Relaxed crystal structures

La2Co2S5 (R-3m), relaxed in r2SCAN+rVV10:
{"group": "R-3m", "cell": {"a": 4.091, "c": 45.952}, "sites": [["La", "6c", 0, 0, 0.2913], ["Co", "6c", 0, 0, 0.1855], ["S", "3a", 0, 0, 0], ["S", "6c", 0, 0, 0.1365], ["S", "6c", 0, 0, 0.4047]]}

La2Co2S5 (Cmc21), relaxed in r2SCAN+rVV10:
{"group": "Cmc2_1", "cell": {"a": 3.934, "b": 16.473, "c": 11.297}, "sites": [["La", "4a", 0, 0.3825, 0.316], ["La", "4a", 0, 0.631, 0.2011], ["Co", "4a", 0, 0.2993, -0.0133], ["Co", "4a", 0, 0.9335, 0.053], ["S", "4a", 0, 0.8086, 0.1436], ["S", "4a", 0, 0.7919, 0.8515], ["S", "4a", 0, 0.4498, 0.9576], ["S", "4a", 0, 0.1516, 0.0042], ["S", "4a", 0, 0.0008, 0.2274]]}

La2Co2S5 (Pm), relaxed in r2SCAN+rVV10:
{"group": "Pm", "cell": {"a": 7.534, "b": 3.996, "c": 52.702, "beta": 90.19}, "sites": [["La", "1b", 0.859, 0.5, 0.0162], ["S", "1b", 0.5421, 0.5, 0.0482], ["S", "1a", 0.9269, 0, 0.0561], ["La", "1a", 0.3103, 0, 0.0629], ["La", "1b", 0.7861, 0.5, 0.0921], ["S", "1b", 0.178, 0.5, 0.0983], ["S", "1a", 0.5578, 0, 0.1117], ["La", "1a", 0.2009, 0, 0.1396], ["S", "1b", 0.9102, 0.5, 0.1451], ["S", "1b", 0.4078, 0.5, 0.1646], ["La", "1a", 0.6999, 0, 0.169], ["S", "1a", 0.0597, 0, 0.1982], ["S", "1b", 0.6807, 0.5, 0.2106], ["La", "1b", 0.2899, 0.5, 0.2176], ["La", "1a", 0.819, 0, 0.2451], ["S", "1a", 0.4277, 0, 0.2524], ["S", "1b", 1.0484, 0.5, 0.2653], ["La", "1b", 0.4093, 0.5, 0.2936], ["S", "1a", 0.7004, 0, 0.2985], ["S", "1a", 0.202, 0, 0.3182], ["La", "1b", 0.9106, 0.5, 0.3225], ["S", "1b", 0.5515, 0.5, 0.3517], ["S", "1a", 0.931, 0, 0.3642], ["La", "1a", 0.322, 0, 0.3712], ["La", "1b", 0.7948, 0.5, 0.3985], ["S", "1b", 0.1861, 0.5, 0.4059], ["S", "1a", 0.5661, 0, 0.4188], ["La", "1a", 0.2061, 0, 0.4472], ["S", "1b", 0.9153, 0.5, 0.452], ["S", "1b", 0.4137, 0.5, 0.4717], ["La", "1a", 0.7051, 0, 0.4756], ["S", "1a", 0.0701, 0, 0.5055], ["S", "1b", 0.6877, 0.5, 0.5173], ["La", "1b", 0.3006, 0.5, 0.5255], ["La", "1a", 0.8288, 0, 0.5512], ["S", "1a", 0.4476, 0, 0.562], ["S", "1b", 1.0531, 0.5, 0.5689], ["La", "1b", 0.3708, 0.5, 0.6023], ["S", "1a", 0.627, 0, 0.6238], ["S", "1a", 0.1569, 0, 0.6272], ["Co", "1a", 0.4013, 0, 0.6529], ["Co", "1a", 0.8866, 0, 0.647], ["S", "1b", 0.398, 0.5, 0.6731], ["S", "1b", 0.8911, 0.5, 0.6698], ["Co", "1b", 0.1377, 0.5, 0.6948], ["Co", "1b", 0.6529, 0.5, 0.6958], ["S", "1a", 0.1425, 0, 0.7171], ["S", "1a", 0.6491, 0, 0.7178], ["Co", "1a", 0.3949, 0, 0.7409], ["Co", "1a", 0.8979, 0, 0.7419], ["S", "1b", 0.3958, 0.5, 0.7631], ["S", "1b", 0.898, 0.5, 0.7639], ["Co", "1b", 0.1491, 0.5, 0.7877], ["Co", "1b", 0.6459, 0.5, 0.7872], ["S", "1a", 0.1494, 0, 0.8098], ["S", "1a", 0.6467, 0, 0.8093], ["Co", "1a", 0.4, 0, 0.8338], ["Co", "1a", 0.8973, 0, 0.8332], ["S", "1b", 0.4014, 0.5, 0.856], ["S", "1b", 0.8969, 0.5, 0.8553], ["Co", "1b", 0.1476, 0.5, 0.879], ["Co", "1b", 0.652, 0.5, 0.8802], ["S", "1a", 0.1465, 0, 0.9008], ["S", "1a", 0.6541, 0, 0.9026], ["Co", "1a", 0.3955, 0, 0.9247], ["Co", "1a", 0.9068, 0, 0.9266], ["S", "1b", 0.3906, 0.5, 0.9462], ["S", "1b", 0.9145, 0.5, 0.9492], ["Co", "1b", 0.166, 0.5, 0.974], ["Co", "1b", 0.646, 0.5, 0.9673], ["S", "1a", 0.6463, 0, 0.9901], ["S", "1a", 0.1461, 0, 0.9985]]}

La2Co2S5 (Pnma), relaxed in r2SCAN+rVV10:
{"group": "Pnma", "cell": {"a": 11.007, "b": 8.386, "c": 7.666}, "sites": [["La", "8d", 0.3332, -0.0016, 0.1012], ["Co", "4c", -0.0377, 0.25, 0.9298], ["Co", "4c", 0.0864, 0.25, 0.1971], ["S", "8d", 0.0817, -0.0207, 0.2254], ["S", "4c", 0.1766, 0.25, 0.9167], ["S", "4c", 0.3024, 0.25, 0.3788], ["S", "4c", 1.0072, 0.25, 0.4633]]}

La2Zn2S5 (Pbam), no spin, relaxed in r2SCAN+rVV10:
{"group": "Pbam", "cell": {"a": 8.114, "b": 11.994, "c": 3.975}, "sites": [["La", "4g", 0.012, 0.1879, 0], ["Zn", "4h", 0.1954, 0.5017, 0.5], ["S", "2b", 0, 0, 0.5], ["S", "4g", 0.165, 0.4073, 0], ["S", "4h", 0.1991, 0.6945, 0.5]]}

La2Co2S5 (Pbam), relaxed in r2SCAN+rVV10:
{"group": "Pbam", "cell": {"a": 8.009, "b": 11.877, "c": 3.971}, "sites": [["La", "4g", 0.016, 0.1903, 0], ["Co", "4h", 0.2109, 0.4995, 0.5], ["S", "2b", 0, 0, 0.5], ["S", "4g", 0.1705, 0.4116, 0], ["S", "4h", 0.1965, 0.6907, 0.5]]}

La2Co2S5 (Pnma), relaxed in r2SCAN+rVV10:
{"group": "Pnma", "cell": {"a": 11.195, "b": 3.964, "c": 17.229}, "sites": [["La", "4c", 0.0218, 0.25, 0.1811], ["La", "4c", 0.3798, 0.25, 0.0961], ["Co", "4c", 0.2749, 0.25, 0.8175], ["Co", "4c", 0.186, 0.75, -0.0288], ["S", "4c", 0.3837, 0.75, 0.9731], ["S", "4c", 0.2284, 0.75, 0.7555], ["S", "4c", 0.1289, 0.25, 0.9129], ["S", "4c", 0.4809, 0.25, 0.8071], ["S", "4c", 0.1757, 0.75, 0.1035]]}

La2Co2S5 (Pnma), relaxed in r2SCAN+rVV10:
{"group": "Pnma", "cell": {"a": 11.296, "b": 3.949, "c": 16.402}, "sites": [["La", "4c", 0.0707, 0.25, 0.1269], ["La", "4c", 0.4545, 0.25, 0.1249], ["Co", "4c", 0.7368, 0.25, 0.0502], ["Co", "4c", 0.8081, 0.75, 0.1806], ["S", "4c", 0.8984, 0.75, 0.054], ["S", "4c", 0.6053, 0.75, 0.0474], ["S", "4c", 0.7152, 0.25, 0.2022], ["S", "4c", 0.2559, 0.75, 0.0984], ["S", "4c", 0.9849, 0.75, 0.2456]]}

La2Co2S5 (P-4m2), relaxed in r2SCAN+rVV10:
{"group": "P-4m2", "cell": {"a": 3.979, "c": 12.671}, "sites": [["La", "2g", 0, 0.5, 0.3512], ["Co", "2g", 0, 0.5, 0.9081], ["S", "1a", 0, 0, 0], ["S", "2f", 0.5, 0.5, 0.1843], ["S", "2g", 0, 0.5, 0.5885]]}

La2S3 (P-4m2), no spin, relaxed in r2SCAN+rVV10:
{"group": "P-4m2", "cell": {"a": 4.051, "c": 7.931}, "sites": [["La", "2g", 0, 0.5, 0.2659], ["S", "1a", 0, 0, 0], ["S", "2g", 0, 0.5, 0.6398]]}

La2Co2S5 (P-4m2), relaxed in r2SCAN+rVV10:
{"group": "P-4m2", "cell": {"a": 3.959, "c": 102.263}, "sites": [["Co", "2g", 0, 0.5, 0.9885], ["Co", "2g", 0, 0.5, 0.0346], ["Co", "2g", 0, 0.5, 0.9423], ["Co", "2g", 0, 0.5, 0.0808], ["Co", "2g", 0, 0.5, 0.8961], ["Co", "2g", 0, 0.5, 0.127], ["Co", "2g", 0, 0.5, 0.85], ["Co", "2g", 0, 0.5, 0.1731], ["S", "1a", 0, 0, 0], ["S", "2f", 0.5, 0.5, 0.0231], ["S", "2e", 0, 0, 0.0462], ["S", "2f", 0.5, 0.5, 0.0692], ["S", "2e", 0, 0, 0.0923], ["S", "2f", 0.5, 0.5, 0.1154], ["S", "2e", 0, 0, 0.1385], ["S", "2f", 0.5, 0.5, 0.1615], ["S", "2e", 0, 0, 0.1846], ["La", "2g", 0, 0.5, 0.7946], ["La", "2g", 0, 0.5, 0.7158], ["La", "2g", 0, 0.5, 0.637], ["La", "2g", 0, 0.5, 0.5581], ["La", "2g", 0, 0.5, 0.2426], ["La", "2g", 0, 0.5, 0.3214], ["La", "2g", 0, 0.5, 0.4003], ["La", "2g", 0, 0.5, 0.4792], ["S", "2g", 0, 0.5, 0.213], ["S", "2g", 0, 0.5, 0.292], ["S", "2g", 0, 0.5, 0.3709], ["S", "2g", 0, 0.5, 0.4498], ["S", "2g", 0, 0.5, 0.7653], ["S", "2g", 0, 0.5, 0.6865], ["S", "2g", 0, 0.5, 0.6076], ["S", "2g", 0, 0.5, 0.5287], ["S", "2e", 0, 0, 0.2633], ["S", "2e", 0, 0, 0.3422], ["S", "2e", 0, 0, 0.4211], ["S", "1d", 0, 0, 0.5]]}

La2Co2S5 (Pbam), relaxed in r2SCAN+rVV10:
{"group": "Pbam", "cell": {"a": 8.203, "b": 12.164, "c": 3.774}, "sites": [["La", "4h", 0.0103, 0.3257, 0.5], ["Co", "4h", 0.892, 0.0786, 0.5], ["S", "2c", 0, 0.5, 0], ["S", "4h", 0.1583, 0.0981, 0.5], ["S", "4g", 0.8106, 0.1826, 0]]}

La2Co2S5 (C2/m), relaxed in r2SCAN+rVV10:
{"group": "C2/m", "cell": {"a": 20.209, "b": 3.882, "c": 11.043, "beta": 92.05}, "sites": [["La", "4i", 0.3289, 0, 0.1246], ["La", "4i", 0.1285, 0, 0.2332], ["Co", "4i", 0.8032, 0, 0.4594], ["Co", "4i", 0.9676, 0, 0.2034], ["S", "4i", 0.9138, 0, 0.0192], ["S", "4i", 0.7179, 0, 0.1281], ["S", "4i", 0.5241, 0, 0.2489], ["S", "4i", 0.6881, 0, 0.4276], ["S", "4i", 0.8721, 0, 0.3088]]}

La2Co2S5 (Pnma), relaxed in HSE06+D3:
{"group": "Pnma", "cell": {"a": 11.122, "b": 3.948, "c": 16.834}, "sites": [["La", "4c", 0.0288, 0.25, 0.1825], ["La", "4c", 0.3828, 0.25, 0.0965], ["Co", "4c", 0.2742, 0.25, 0.8275], ["Co", "4c", 0.1783, 0.75, -0.0241], ["S", "4c", 0.3801, 0.75, 0.97], ["S", "4c", 0.2237, 0.75, 0.7611], ["S", "4c", 0.1103, 0.25, 0.9183], ["S", "4c", 0.4817, 0.25, 0.808], ["S", "4c", 0.1858, 0.75, 0.1114]]}

La2Co2S5 (Cmc21), relaxed in HSE06+D3:
{"group": "Cmc2_1", "cell": {"a": 3.916, "b": 16.286, "c": 11.183}, "sites": [["La", "4a", 0, 0.3838, 0.316], ["La", "4a", 0, 0.6307, 0.2023], ["Co", "4a", 0, 0.2954, -0.0115], ["Co", "4a", 0, 0.9357, 0.048], ["S", "4a", 0, 0.8084, 0.1445], ["S", "4a", 0, 0.7907, 0.8514], ["S", "4a", 0, 0.4512, 0.9491], ["S", "4a", 0, 0.1478, 0.0052], ["S", "4a", 0, 0.0012, 0.227]]}

La2Co2S5 (P21/c), relaxed in r2SCAN+rVV10:
{"group": "P2_1/c", "cell": {"a": 38.941, "b": 6.146, "c": 6.098, "beta": 90}, "sites": [["La", "4e", 0.0474, 0, 0.2499], ["La", "4e", 0.1547, 0.5001, 0.7498], ["La", "4e", 0.2474, 0.0003, 0.75], ["La", "4e", 0.3555, 0.5013, 0.2529], ["Co", "4e", 0.0865, 0, 0.7499], ["Co", "4e", 0.2877, 0.0008, 0.2496], ["Co", "4e", 0.4272, 0.0948, 0.1555], ["Co", "4e", 0.4762, 0.5881, 0.1418], ["S", "4e", 0.0271, 0.0001, 0.7499], ["S", "4e", 0.1009, 0.25, 0.9998], ["S", "4e", 0.1009, 0.75, 0.4999], ["S", "4e", 0.1731, 0.5006, 0.2498], ["S", "4e", 0.2287, 0.0012, 0.2497], ["S", "4e", 0.3019, 0.749, 0.0002], ["S", "4e", 0.3024, 0.2507, 1.0003], ["S", "4e", 0.3739, 0.5127, 0.752], ["S", "4e", 0.4296, 0.0673, 0.7844], ["S", "4e", 0.4744, 0.5777, 0.7748]]}
